Relaxed surfaces of CoSe2 (Pnnm)

Miller indices refer to the conventional cell with roughly a = 4.9 Å, b = 5.9 Å, c = 3.7 Å. A slab's termination, or an adsorbate's site, needn't be the most stable one. Unless it was free, the lattice is the bulk crystal's, which may come from another functional.

A (120) slab with O added as an adsorbate (16 Co, 1 O and 32 Se atoms, net moment 1.5 μB), relaxed in RPBE with the first 25 atoms held:
49
Lattice="7.3701 0 0 0 11.4782 0 0 0 24.1536" pbc="T T F"
Se 1.843 9.76 6.606
Se 1.843 6.801 6.877
Se 5.528 6.801 6.866
Se 5.528 9.762 6.878
Se 0.014 4.025 6.955
Se 3.671 4.025 6.955
Se 3.761 1.504 7.16
Se 7.294 1.504 7.16
Co 0.001 8.317 7.219
Co 3.684 8.317 7.219
Co 1.843 0.372 7.598
Co 1.843 4.787 8.355
Co 5.528 4.776 8.366
Se 5.528 11.045 9.389
Se 0.023 8.241 9.456
Se 3.662 8.241 9.456
Co 3.699 1.225 9.594
Co 7.356 1.225 9.594
Se 1.843 2.792 9.648
Se 5.528 2.775 9.656
Se 0.008 5.597 9.671
Se 3.677 5.597 9.671
Se 1.843 11.095 9.673
Co 1.843 8.965 10.837
Co 5.528 9.077 10.816
Se 3.693 0.96 11.972
Se 7.364 0.966 11.963
Se 1.869 3.782 11.989
Se 5.55 3.769 12.011
Se 5.509 6.964 12.033
Co 0.054 5.317 12.074
Co 3.692 5.332 12.057
Se 3.677 9.802 12.215
Se 7.339 9.808 12.176
Se 1.854 6.99 12.256
Co 1.851 1.78 13.268
Co 5.534 1.751 13.281
Co 5.697 6.079 14.069
Co 7.353 9.71 14.425
Se 0.209 4.947 14.499
Se 3.687 5.041 14.498
Co 3.561 9.761 14.489
Se 3.717 2.538 14.688
Se 7.367 2.473 14.688
Se 1.762 8.263 14.745
Se 5.501 11.175 14.711
Se 1.798 11.277 14.733
Se 6.131 7.979 15.346
O 4.419 8.473 15.503

A (120) slab with O added as an adsorbate (16 Co, 1 O and 32 Se atoms, net moment 0.4 μB), relaxed in RPBE with the first 25 atoms held:
49
Lattice="7.3701 0 0 0 11.4782 0 0 0 24.1536" pbc="T T F"
Se 1.843 9.76 6.606
Se 1.843 6.801 6.877
Se 5.528 6.801 6.866
Se 5.528 9.762 6.878
Se 0.014 4.025 6.955
Se 3.671 4.025 6.955
Se 3.761 1.504 7.16
Se 7.294 1.504 7.16
Co 0.001 8.317 7.219
Co 3.684 8.317 7.219
Co 1.843 0.372 7.598
Co 1.843 4.787 8.355
Co 5.528 4.776 8.366
Se 5.528 11.045 9.389
Se 0.023 8.241 9.456
Se 3.662 8.241 9.456
Co 3.699 1.225 9.594
Co 7.356 1.225 9.594
Se 1.843 2.792 9.648
Se 5.528 2.775 9.656
Se 0.008 5.597 9.671
Se 3.677 5.597 9.671
Se 1.843 11.095 9.673
Co 1.843 8.965 10.837
Co 5.528 9.077 10.816
Se 3.693 0.973 11.981
Se 7.362 0.973 11.981
Se 1.843 3.796 11.987
Se 5.528 3.776 11.99
Co 0.005 5.334 12.043
Co 3.68 5.334 12.043
Se 5.528 6.95 12.016
Se 1.843 6.97 12.249
Se 3.709 9.81 12.203
Se 7.346 9.81 12.203
Co 1.843 1.812 13.28
Co 5.528 1.803 13.293
Co 5.528 6.271 14.136
Se 0.067 5.068 14.476
Se 3.618 5.068 14.476
Co 3.736 9.786 14.483
Co 7.319 9.786 14.483
Se 3.704 2.575 14.689
Se 7.351 2.575 14.689
Se 1.842 8.45 14.829
Se 1.842 11.32 14.791
Se 5.528 11.32 14.81
Se 5.528 8.344 15.145
O 1.842 7.389 16.12

A (120) slab with O added as an adsorbate (16 Co, 1 O and 32 Se atoms, net moment 0.8 μB), relaxed in RPBE with the first 25 atoms held:
49
Lattice="7.3701 0 0 0 11.4782 0 0 0 24.1536" pbc="T T F"
Se 1.843 9.76 6.606
Se 1.843 6.801 6.877
Se 5.528 6.801 6.866
Se 5.528 9.762 6.878
Se 0.014 4.025 6.955
Se 3.671 4.025 6.955
Se 3.761 1.504 7.16
Se 7.294 1.504 7.16
Co 0.001 8.317 7.219
Co 3.684 8.317 7.219
Co 1.843 0.372 7.598
Co 1.843 4.787 8.355
Co 5.528 4.776 8.366
Se 5.528 11.045 9.389
Se 0.023 8.241 9.456
Se 3.662 8.241 9.456
Co 3.699 1.225 9.594
Co 7.356 1.225 9.594
Se 1.843 2.792 9.648
Se 5.528 2.775 9.656
Se 0.008 5.597 9.671
Se 3.677 5.597 9.671
Se 1.843 11.095 9.673
Co 1.843 8.965 10.837
Co 5.528 9.077 10.816
Se 3.697 0.958 11.971
Se 7.362 0.97 11.983
Se 1.849 3.791 12.016
Se 5.529 3.778 12.026
Se 5.525 6.956 11.967
Co 0.019 5.352 12.072
Co 3.671 5.356 12.074
Se 3.705 9.802 12.19
Se 7.343 9.809 12.2
Se 1.847 7.011 12.263
Co 1.873 1.779 13.302
Co 5.505 1.776 13.313
Co 5.489 6.224 14.049
Co 3.673 9.73 14.428
Co 7.357 9.736 14.434
Se 3.599 5.054 14.51
Se 0.084 5.238 14.503
Se 0.001 2.577 14.647
Se 3.697 2.525 14.714
Se 1.822 8.275 14.763
Se 1.848 11.232 14.777
Se 5.505 11.239 14.771
Se 5.508 8.302 15.061
O 0.006 2.258 16.279

A (120) slab with O2H added as an adsorbate (16 Co, 1 H, 2 O and 32 Se atoms, net moment 2.1 μB), relaxed in RPBE with the first 25 atoms held:
51
Lattice="7.3701 0 0 0 11.4782 0 0 0 24.1536" pbc="T T F"
Se 1.843 9.76 6.606
Se 1.843 6.801 6.877
Se 5.528 6.801 6.866
Se 5.528 9.762 6.878
Se 0.014 4.025 6.955
Se 3.671 4.025 6.955
Se 3.761 1.504 7.16
Se 7.294 1.504 7.16
Co 0.001 8.317 7.219
Co 3.684 8.317 7.219
Co 1.843 0.372 7.598
Co 1.843 4.787 8.355
Co 5.528 4.776 8.366
Se 5.528 11.045 9.389
Se 0.023 8.241 9.456
Se 3.662 8.241 9.456
Co 3.699 1.225 9.594
Co 7.356 1.225 9.594
Se 1.843 2.792 9.648
Se 5.528 2.775 9.656
Se 0.008 5.597 9.671
Se 3.677 5.597 9.671
Se 1.843 11.095 9.673
Co 1.843 8.965 10.837
Co 5.528 9.077 10.816
Se 3.696 0.931 11.986
Se 7.355 0.962 11.965
Se 1.841 3.776 11.997
Se 5.529 3.755 12.01
Se 5.52 6.943 11.964
Co 0.014 5.321 12.063
Co 3.674 5.326 12.074
Se 3.711 9.813 12.235
Se 7.353 9.815 12.154
Se 1.838 7.01 12.268
Co 5.528 1.748 13.294
Co 1.832 1.754 13.274
Co 5.534 6.136 14.016
Co 0.003 9.696 14.38
Se 0.085 5.038 14.49
Se 3.616 5.026 14.502
Se 1.798 8.158 14.621
Co 3.663 9.71 14.576
Se 3.697 2.508 14.692
Se 7.352 2.521 14.695
Se 1.775 11.252 14.724
Se 5.575 11.237 14.79
Se 5.626 8.201 15.009
O 3.5 9.423 16.482
H 4.178 11.061 17.183
O 3.335 10.576 17.324

A (120) slab with O2H added as an adsorbate (16 Co, 1 H, 2 O and 32 Se atoms, net moment 0.3 μB), relaxed in RPBE with the first 25 atoms held:
51
Lattice="7.3701 0 0 0 11.4782 0 0 0 24.1536" pbc="T T F"
Se 1.843 9.76 6.606
Se 1.843 6.801 6.877
Se 5.528 6.801 6.866
Se 5.528 9.762 6.878
Se 0.014 4.025 6.955
Se 3.671 4.025 6.955
Se 3.761 1.504 7.16
Se 7.294 1.504 7.16
Co 0.001 8.317 7.219
Co 3.684 8.317 7.219
Co 1.843 0.372 7.598
Co 1.843 4.787 8.355
Co 5.528 4.776 8.366
Se 5.528 11.045 9.389
Se 0.023 8.241 9.456
Se 3.662 8.241 9.456
Co 3.699 1.225 9.594
Co 7.356 1.225 9.594
Se 1.843 2.792 9.648
Se 5.528 2.775 9.656
Se 0.008 5.597 9.671
Se 3.677 5.597 9.671
Se 1.843 11.095 9.673
Co 1.843 8.965 10.837
Co 5.528 9.077 10.816
Se 3.697 0.949 11.986
Se 7.35 0.964 11.968
Se 1.836 3.787 11.992
Se 5.521 3.767 12.005
Co 7.368 5.326 12.048
Se 5.516 6.943 11.96
Co 3.67 5.335 12.061
Se 3.717 9.814 12.241
Se 7.36 9.81 12.17
Se 1.819 6.998 12.271
Co 1.83 1.778 13.269
Co 5.523 1.766 13.297
Co 5.529 6.169 14.022
Co 0.029 9.743 14.416
Se 0.074 5.051 14.482
Se 3.608 5.05 14.493
Co 3.684 9.707 14.527
Se 3.693 2.535 14.69
Se 7.348 2.538 14.691
Se 1.84 8.218 14.736
Se 1.796 11.307 14.724
Se 5.561 11.262 14.817
Se 5.618 8.257 14.999
O 2.957 9.47 16.409
H 4.504 8.532 17.056
O 3.613 8.712 17.443

A (120) slab with O2H added as an adsorbate (16 Co, 1 H, 2 O and 32 Se atoms, net moment 0.2 μB), relaxed in RPBE with the first 25 atoms held:
51
Lattice="7.3701 0 0 0 11.4782 0 0 0 24.1536" pbc="T T F"
Se 1.843 9.76 6.606
Se 1.843 6.801 6.877
Se 5.528 6.801 6.866
Se 5.528 9.762 6.878
Se 0.014 4.025 6.955
Se 3.671 4.025 6.955
Se 3.761 1.504 7.16
Se 7.294 1.504 7.16
Co 0.001 8.317 7.219
Co 3.684 8.317 7.219
Co 1.843 0.372 7.598
Co 1.843 4.787 8.355
Co 5.528 4.776 8.366
Se 5.528 11.045 9.389
Se 0.023 8.241 9.456
Se 3.662 8.241 9.456
Co 3.699 1.225 9.594
Co 7.356 1.225 9.594
Se 1.843 2.792 9.648
Se 5.528 2.775 9.656
Se 0.008 5.597 9.671
Se 3.677 5.597 9.671
Se 1.843 11.095 9.673
Co 1.843 8.965 10.837
Co 5.528 9.077 10.816
Se 3.703 0.959 11.968
Se 7.361 0.956 11.982
Se 1.846 3.795 11.984
Se 5.532 3.774 11.993
Co 0.01 5.339 12.043
Co 3.685 5.336 12.04
Se 5.537 6.945 11.984
Se 3.691 9.79 12.192
Se 1.853 6.996 12.269
Se 7.349 9.806 12.26
Co 1.851 1.792 13.268
Co 5.531 1.784 13.289
Co 5.521 6.208 14.064
Se 0.078 5.067 14.477
Se 3.604 5.066 14.475
Co 0.005 9.774 14.546
Co 3.677 9.775 14.456
Se 3.705 2.558 14.683
Se 7.361 2.557 14.686
Se 1.885 11.317 14.724
Se 5.514 11.296 14.781
Se 1.868 8.25 14.943
Se 5.461 8.277 15.057
O 0.335 9.663 16.75
O 1.564 8.853 16.839
H 7.026 9.019 17.054

A (120) slab (16 Co and 32 Se atoms, net moment 1.3 μB), relaxed in RPBE with the first 25 atoms held:
48
Lattice="7.3701 0 0 0 11.4782 0 0 0 24.1536" pbc="T T F"
Se 1.843 9.76 6.606
Se 1.843 6.801 6.877
Se 5.528 6.801 6.866
Se 5.528 9.762 6.878
Se 0.014 4.025 6.955
Se 3.671 4.025 6.955
Se 3.761 1.504 7.16
Se 7.294 1.504 7.16
Co 0.001 8.317 7.219
Co 3.684 8.317 7.219
Co 1.843 0.372 7.598
Co 1.843 4.787 8.355
Co 5.528 4.776 8.366
Se 5.528 11.045 9.389
Se 0.023 8.241 9.456
Se 3.662 8.241 9.456
Co 3.699 1.225 9.594
Co 7.356 1.225 9.594
Se 1.843 2.792 9.648
Se 5.528 2.775 9.656
Se 0.008 5.597 9.671
Se 3.677 5.597 9.671
Se 1.843 11.095 9.673
Co 1.843 8.965 10.837
Co 5.528 9.077 10.816
Se 3.693 0.964 11.985
Se 7.361 0.967 11.984
Se 1.842 3.787 11.998
Se 5.528 3.771 12.006
Se 5.527 6.945 11.985
Co 0.014 5.34 12.058
Co 3.672 5.34 12.059
Se 3.707 9.798 12.196
Se 7.349 9.802 12.197
Se 1.842 6.995 12.265
Co 1.842 1.788 13.29
Co 5.527 1.778 13.299
Co 5.522 6.194 14.066
Co 3.684 9.725 14.436
Co 7.367 9.724 14.436
Se 0.074 5.059 14.492
Se 3.604 5.057 14.495
Se 3.699 2.539 14.699
Se 7.355 2.542 14.7
Se 1.841 8.277 14.775
Se 1.841 11.242 14.787
Se 5.526 11.241 14.782
Se 5.526 8.286 15.056
